Relaxed surfaces of BaSrZnWO6 (F-43m)

Miller indices refer to the conventional cell with roughly a = 8.2 Å. A slab's termination, or an adsorbate's site, needn't be the most stable one. Unless it was free, the lattice is the bulk crystal's, which may come from another functional.

A (100) slab (6 Ba, 36 O, 6 Sr, 6 W and 6 Zn atoms), relaxed in r2SCAN+rVV10 with the first 28 atoms held:
60
Lattice="8.0159 0 0 0 8.0159 0 0 0 27.8238" pbc="T T F"
O 2.004 2.004 11.823
O 6.012 6.012 11.823
Ba 0 0 11.908
Sr 4.008 0 11.908
Sr 0 4.008 11.908
Ba 4.008 4.008 11.908
O 6.012 2.004 11.993
O 2.004 6.012 11.993
O 6.012 0.085 13.912
Zn 2.004 2.004 13.912
O 4.093 2.004 13.912
W 6.012 2.004 13.912
O 7.931 2.004 13.912
O 6.012 3.923 13.912
O 2.004 4.093 13.912
O 0.085 6.012 13.912
W 2.004 6.012 13.912
O 3.923 6.012 13.912
Zn 6.012 6.012 13.912
O 2.004 7.931 13.912
O 6.012 2.004 15.831
O 2.004 6.012 15.831
Sr 0 0 15.916
Ba 4.008 0 15.916
Ba 0 4.008 15.916
Sr 4.008 4.008 15.916
O 2.004 2.004 16.001
O 6.012 6.012 16.001
O 2.089 2.274 8.035
O 5.926 5.742 8.035
Ba 0 4.008 8.172
Sr 4.008 4.008 8.43
W 2.021 1.855 9.821
W 5.995 6.161 9.821
O 2.027 0.032 9.878
O 0.113 2.062 9.908
O 6.019 3.947 9.857
O 1.997 4.068 9.857
O 7.903 5.954 9.908
O 5.989 7.984 9.878
O 3.93 2.037 9.955
O 4.086 5.979 9.955
Zn 6.024 1.972 10.057
Zn 1.992 6.044 10.057
Zn 6.024 2.036 17.767
Zn 1.992 5.98 17.767
O 0.113 1.946 17.916
O 3.93 1.971 17.868
O 2.027 3.976 17.946
O 5.989 4.04 17.946
O 4.086 6.045 17.868
O 7.903 6.07 17.916
O 6.019 0.061 17.967
W 2.021 2.153 18.003
W 5.995 5.863 18.003
O 1.997 7.955 17.967
Sr 4.008 0 19.394
Ba 0 0 19.652
O 2.089 1.734 19.789
O 5.926 6.282 19.789

A (100) slab (3 Ba, 18 O, 3 Sr, 3 W and 3 Zn atoms), relaxed in r2SCAN+rVV10 with the first 10 atoms held:
30
Lattice="5.6681 0 0 0 5.6681 0 0 0 25.9051" pbc="T T F"
W 2.834 0 11.908
O 1.477 1.357 11.908
O 4.191 1.357 11.908
Zn 0 2.834 11.908
O 1.477 4.311 11.908
O 4.191 4.311 11.908
O 2.834 0 13.827
Sr 0 0 13.912
Ba 2.834 2.834 13.912
O 0 2.834 13.997
Zn 2.834 0 7.92
O 1.341 1.514 7.895
O 4.327 1.514 7.895
O 1.341 4.154 7.895
O 4.327 4.154 7.895
W 0 2.834 8.051
Sr 2.834 2.834 9.753
Ba 0 0 9.854
O 0 2.834 9.867
O 2.834 0 9.971
O 1.352 1.48 15.921
O 4.317 1.48 15.921
W 0 2.834 15.921
O 1.352 4.188 15.921
O 4.317 4.188 15.921
Zn 2.834 0 16.081
Sr 2.834 2.834 17.647
Ba 0 0 17.921
O 0 2.834 17.855
O 2.834 0 18.073

A (100) slab (10 Ba, 60 O, 10 Sr, 10 W and 10 Zn atoms), relaxed in r2SCAN+rVV10 with the first 28 atoms held:
100
Lattice="8.0159 0 0 0 8.0159 0 0 0 35.8397" pbc="T T F"
O 6.012 2.004 15.831
O 2.004 6.012 15.831
Sr 0 0 15.916
Ba 4.008 0 15.916
Ba 0 4.008 15.916
Sr 4.008 4.008 15.916
O 2.004 2.004 16.001
O 6.012 6.012 16.001
O 2.004 0.085 17.92
O 0.085 2.004 17.92
W 2.004 2.004 17.92
O 3.923 2.004 17.92
Zn 6.012 2.004 17.92
O 2.004 3.923 17.92
O 6.012 4.093 17.92
Zn 2.004 6.012 17.92
O 4.093 6.012 17.92
W 6.012 6.012 17.92
O 7.931 6.012 17.92
O 6.012 7.931 17.92
O 2.004 2.004 19.839
O 6.012 6.012 19.839
Ba 0 0 19.924
Sr 4.008 0 19.924
Sr 0 4.008 19.924
Ba 4.008 4.008 19.924
O 6.012 2.004 20.009
O 2.004 6.012 20.009
O 2.1 2.299 7.983
O 5.916 5.717 7.983
Ba 0 4.008 8.121
Sr 4.008 4.008 8.405
O 2.031 0.027 9.826
W 2.021 1.847 9.761
O 0.111 2.052 9.85
O 6.03 3.933 9.83
O 1.986 4.083 9.83
O 7.905 5.964 9.85
W 5.994 6.169 9.761
O 5.985 7.989 9.826
O 3.928 2.039 9.925
O 4.088 5.977 9.925
Zn 6.018 1.969 10.051
Zn 1.998 6.047 10.051
O 1.988 2.036 11.724
O 6.027 5.98 11.724
Sr 0 4.008 11.816
Ba 0 0 11.891
Sr 4.008 0 11.902
Ba 4.008 4.008 11.911
O 6.012 1.934 12.015
O 2.004 6.082 12.015
O 6.014 0.071 13.923
Zn 2.001 2.012 13.861
O 4.094 2.002 13.911
W 6.017 1.996 13.929
O 7.932 1.992 13.914
O 6.015 3.911 13.895
O 2.001 4.105 13.895
O 0.084 6.024 13.914
W 1.999 6.019 13.929
O 3.922 6.014 13.911
Zn 6.015 6.004 13.861
O 2.002 7.945 13.923
O 6.015 0.097 21.945
O 4.094 2.006 21.929
W 6.017 2.011 21.91
O 7.932 2.016 21.925
O 6.014 3.937 21.917
O 2.002 4.079 21.917
O 0.084 6 21.925
W 1.999 6.004 21.91
O 3.922 6.01 21.929
O 2.001 7.919 21.945
Zn 2.001 1.996 21.979
Zn 6.015 6.02 21.979
O 6.012 2.074 23.824
O 2.004 5.942 23.824
Ba 4.008 0 23.928
Ba 0 4.008 23.949
Sr 4.008 4.008 23.937
Sr 0 0 24.024
O 1.988 1.972 24.116
O 6.027 6.044 24.116
Zn 6.018 2.039 25.789
Zn 1.998 5.977 25.789
O 3.928 1.969 25.914
O 4.088 6.047 25.914
O 6.03 0.075 26.01
O 0.111 1.956 25.99
O 2.031 3.981 26.013
O 5.985 4.035 26.013
O 7.905 6.06 25.99
O 1.986 7.941 26.01
W 2.021 2.161 26.079
W 5.994 5.854 26.079
Sr 4.008 0 27.435
Ba 0 0 27.719
O 2.1 1.709 27.857
O 5.916 6.307 27.857
